Relaxed structures: Cmc21 SrBi2Ta2O9(100) on F-43m VFeSb(100)

1 cell of SrBi2Ta2O9(100) on 2 of VFeSb(100), with [010] along [001]; the film is strained by +4.0% and +3.7% in the plane and −2.7% along its normal. The learned potential PET-MAD placed the film on the substrate, for up to three pairs of terminations. DFT then relaxed up to 6 Å on each side of the interface, with the rest of the substrate held and the rest of the film rigid, and the same atoms of each slab alone.

The interface (8 Bi, 16 Fe, 36 O, 16 Sb, 4 Sr, 8 Ta and 16 V atoms), relaxed in r2SCAN+rVV10:
104
Lattice="4.0576 4.0576 0 -4.0576 4.0576 0 0 0 61.44" pbc="T T F"
Fe -0.001 6.089 6.942
Sb -0.007 0.325 7.866
Sb -0.006 3.736 7.867
V -1.723 6.091 8.244
V 1.704 6.089 8.246
Fe -2.034 4.061 9.484
Fe 2.025 4.059 9.483
V 0 0.003 10.866
V 0 4.06 10.867
Sb -2.029 2.031 10.962
Sb 2.028 2.03 10.963
Fe 0 2.029 12.359
Fe 0 6.086 12.359
Sb 0 0 13.793
V -2.029 2.029 13.793
V 2.029 2.029 13.793
Sb 0 4.058 13.793
Fe -2.029 4.058 15.228
Fe 2.029 4.058 15.228
V 0 0 16.663
Sb -2.029 2.029 16.663
Sb 2.029 2.029 16.663
V 0 4.058 16.663
Fe 0 2.029 18.097
Fe 0 6.086 18.097
Sb 0 0 19.532
V -2.029 2.029 19.532
V 2.029 2.029 19.532
Sb 0 4.058 19.532
Fe -2.029 4.058 20.966
Fe 2.029 4.058 20.966
V 0 0 22.401
Sb -2.029 2.029 22.401
Sb 2.029 2.029 22.401
V 0 4.058 22.401
Fe 0 2.029 23.835
Fe 0 6.086 23.835
Sb 0.041 4.062 25.239
V -2.015 6.07 25.235
V -2.012 2.056 25.269
Sb 4.031 4.061 25.339
Fe -1.97 4.042 26.651
Fe 1.982 4.039 26.778
Sb 1.826 1.949 27.998
V -0.068 3.94 28.122
Sb 1.771 6.13 28.116
V 3.787 4.077 28.608
Fe -0.098 1.938 29.544
O -0.172 3.999 29.848
O -0.912 7.138 29.878
Bi 1.946 5.499 31.188
Bi -1.969 5.615 31.228
O -2.238 3.308 32.444
O 2.017 3.461 32.452
Ta -2.307 3.536 34.307
Ta 1.738 3.526 34.334
O -2.212 5.453 34.34
O -0.162 3.441 34.414
O 1.827 5.443 34.578
O -0.155 7.527 34.656
Sr -0.264 1.504 36.331
O 1.754 3.203 36.329
O -1.976 3.514 36.329
Sr -0.281 5.544 36.331
O 1.759 5.427 38.016
O -0.151 7.565 38.012
O -2.134 5.444 38.348
O -0.168 3.341 38.356
Ta -2.299 3.53 38.352
Ta 1.754 3.524 38.354
O -2.342 3.109 40.18
O 2.18 3.563 40.177
Bi -0.674 1.671 41.154
Bi -0.402 6.004 41.154
O -0.407 3.532 42.309
O -2.277 5.717 42.318
O 1.629 5.558 42.394
O -0.256 7.747 42.401
Bi 1.346 3.698 43.556
Bi -2.434 3.971 43.562
O 0.152 1.531 44.525
O -0.315 5.144 44.524
O 1.86 5.371 46.349
Ta -0.278 1.495 46.35
Ta -0.273 5.559 46.352
O -0.106 7.474 46.357
O -0.268 3.399 46.691
O -2.18 5.536 46.692
O -0.275 1.174 48.374
Sr -2.31 3.515 48.376
Sr 1.764 3.532 48.376
O 0.053 5.543 48.374
O -0.245 3.396 49.981
O -2.176 5.52 49.977
Ta -0.267 1.504 50.38
O 1.868 5.42 50.423
Ta -0.283 5.544 50.381
O -0.146 7.466 50.417
O 0.238 1.751 52.184
O -0.533 5.044 52.185
Bi 1.285 3.207 53.425
Bi -1.988 3.995 53.421
O -0.414 3.309 54.547
O -2.097 5.687 54.552

The strained slab of Cmc21 SrBi2Ta2O9(100) alone (8 Bi, 36 O, 4 Sr and 8 Ta atoms), relaxed in r2SCAN+rVV10:
56
Lattice="4.0576 4.0576 0 -4.0576 4.0576 0 0 0 38.4" pbc="T T F"
O 1.669 5.447 7.004
O -0.073 7.763 7.002
Bi -0.701 1.242 8.124
Bi 0.075 6.078 8.127
O -2.546 3.093 9.371
O 2.289 3.862 9.372
O -0.149 3.468 11.128
O -2.148 5.527 11.133
Ta -2.294 3.602 11.17
Ta 1.775 3.615 11.17
O 1.795 5.508 11.572
O -0.129 7.64 11.577
Sr -0.249 1.588 13.181
O 1.77 3.288 13.178
O -1.96 3.599 13.178
Sr -0.265 5.628 13.18
O 1.775 5.512 14.865
O -0.135 7.65 14.861
O -0.152 3.426 15.205
Ta -2.283 3.614 15.201
Ta 1.77 3.608 15.203
O -2.118 5.529 15.197
O -2.326 3.193 17.029
O 2.196 3.648 17.026
Bi -0.658 1.756 18.003
Bi -0.386 6.088 18.003
O -0.391 3.616 19.158
O 1.645 5.643 19.243
O -2.261 5.802 19.168
O -0.24 7.832 19.25
Bi 1.362 3.783 20.405
Bi -2.419 4.056 20.411
O 0.168 1.615 21.374
O -0.299 5.229 21.373
Ta -0.262 1.579 23.199
O 1.876 5.456 23.198
Ta -0.257 5.644 23.201
O -0.09 7.559 23.206
O -0.252 3.483 23.54
O -2.164 5.62 23.541
O -0.259 1.259 25.223
Sr -2.294 3.6 25.225
Sr 1.78 3.617 25.225
O 0.069 5.628 25.223
O -0.229 3.481 26.83
O -2.16 5.605 26.826
Ta -0.251 1.589 27.229
Ta -0.267 5.629 27.23
O 1.884 5.505 27.272
O -0.13 7.55 27.266
O 0.254 1.836 29.033
O -0.517 5.128 29.034
Bi 1.301 3.292 30.274
Bi -1.972 4.08 30.27
O -0.398 3.394 31.396
O -2.081 5.771 31.401
